Relaxed surfaces of RuSe2 (Pa-3)

Miller indices refer to the conventional cell with roughly a = 5.9 Å. A slab's termination, or an adsorbate's site, needn't be the most stable one. Unless it was free, the lattice is the bulk crystal's, which may come from another functional.

A (110) slab (12 Ru and 24 Se atoms), relaxed in r2SCAN+rVV10:
36
Lattice="5.9507 0 0 0 8.4156 0 0 0 27.1295" pbc="T T F"
Se 5.585 6.377 7.319
Se 3.757 3.217 8.295
Se 2.365 5.221 8.261
Ru 5.929 4.344 8.424
Ru 5.809 8.346 8.495
Se 3.501 8.389 9.134
Se 0.768 2.13 9.356
Ru 3.008 2.113 10.382
Se 5.187 5.301 10.442
Ru 2.923 6.305 10.408
Se 0.657 7.336 10.459
Se 5.237 2.09 11.414
Se 2.25 4.204 11.49
Ru 5.934 0.008 12.52
Se 2.259 1.015 12.49
Ru 5.935 4.19 12.505
Se 3.663 7.415 12.498
Se 3.668 4.209 13.512
Se 0.693 6.31 13.617
Se 5.234 1.089 14.639
Ru 2.959 2.096 14.609
Se 0.688 3.105 14.632
Ru 2.96 6.33 14.624
Se 5.225 6.315 15.64
Se 2.261 0.014 15.715
Se 3.632 3.184 16.671
Ru 5.899 4.215 16.721
Se 2.212 5.219 16.687
Ru 0.032 8.406 16.747
Se 3.743 8.389 17.773
Se 0.526 2.131 17.996
Ru 2.834 2.174 18.634
Ru 2.954 6.175 18.706
Se 0.782 7.303 18.835
Se 5.34 5.298 18.869
Se 2.609 4.142 19.81

A (210) slab (16 Ru and 32 Se atoms), relaxed in r2SCAN+rVV10:
48
Lattice="5.9507 0 0 0 13.3062 0 0 0 25.812" pbc="T T F"
Se 3.72 6.987 7.304
Se 5.693 10.327 7.324
Ru 5.888 8.008 7.762
Se 2.318 8.934 7.842
Se 0.738 5.65 7.979
Ru 2.911 5.399 9
Ru 5.857 11.847 9.063
Se 3.562 11.689 9.722
Se 3.717 1.717 9.896
Se 5.201 4.977 9.86
Se 5.191 8.336 9.962
Ru 2.937 9.31 10.225
Ru 5.881 2.668 10.355
Se 2.23 3.594 10.537
Se 0.74 0.337 10.609
Se 2.246 6.977 10.615
Se 0.678 10.271 10.614
Ru 2.995 0.016 11.571
Ru 5.945 6.637 11.582
Se 3.684 6.335 12.539
Se 5.241 12.981 12.543
Se 5.235 3.017 12.599
Se 3.684 9.695 12.565
Ru 2.968 3.988 12.895
Ru 5.944 10.649 12.917
Se 0.708 4.942 13.247
Se 2.259 11.62 13.213
Se 2.266 1.656 13.269
Se 0.709 8.302 13.273
Ru 0.02 1.315 14.241
Ru 2.97 8 14.23
Se 3.715 0.993 15.203
Se 3.653 4.366 15.198
Se 5.222 7.66 15.197
Se 5.205 11.043 15.275
Ru 2.906 11.969 15.457
Ru 5.912 5.327 15.587
Se 2.216 6.301 15.85
Se 0.741 12.92 15.916
Se 2.226 9.659 15.952
Se 0.586 2.948 16.09
Ru 2.882 2.79 16.749
Ru 5.886 9.238 16.812
Se 3.713 8.987 17.833
Se 5.293 5.703 17.97
Ru 2.913 6.629 18.05
Se 2.718 4.31 18.488
Se 0.745 7.65 18.508

A (201) slab (16 Ru and 32 Se atoms), relaxed in r2SCAN+rVV10:
48
Lattice="5.9507 0 0 0 13.3062 0 0 0 24.4814" pbc="T T F"
Se 3.181 1.732 7.216
Se 2.239 11.525 7.234
Ru 3.091 3.974 7.78
Ru 5.943 10.623 7.786
Se 2.179 6.236 7.929
Se 3.71 9.677 7.894
Se 5.377 4.295 8.386
Se 0.704 0.974 8.533
Ru 3.005 0.011 8.882
Ru 0.005 6.658 8.987
Se 5.27 12.328 9.248
Se 0.737 8.993 9.322
Se 3.67 6.981 9.845
Se 2.329 3.62 9.958
Ru 0.064 2.644 10.212
Ru 2.977 9.326 10.264
Se 3.753 1.669 10.553
Se 2.298 11.668 10.626
Se 0.698 6.29 11.242
Se 5.233 9.636 11.233
Ru 2.974 5.324 11.568
Ru 0.034 11.979 11.59
Se 0.747 1.017 11.932
Se 5.236 4.351 11.869
Se 3.722 12.289 12.55
Se 2.261 8.956 12.612
Ru 3.01 1.327 12.891
Ru 5.949 7.982 12.914
Se 2.258 3.67 13.248
Se 3.674 7.017 13.239
Se 5.273 1.638 13.855
Se 0.778 11.638 13.928
Ru 0.002 3.981 14.217
Ru 3.039 10.662 14.269
Se 5.305 9.686 14.523
Se 0.695 6.325 14.637
Se 2.295 0.978 15.234
Se 3.712 4.314 15.16
Ru 2.981 6.649 15.495
Ru 0.03 13.295 15.6
Se 3.679 12.332 15.948
Se 2.402 9.011 16.096
Se 0.735 3.629 16.587
Se 5.155 7.07 16.552
Ru 2.968 2.684 16.695
Ru 0.116 9.332 16.702
Se 5.215 1.781 17.247
Se 0.206 11.575 17.266
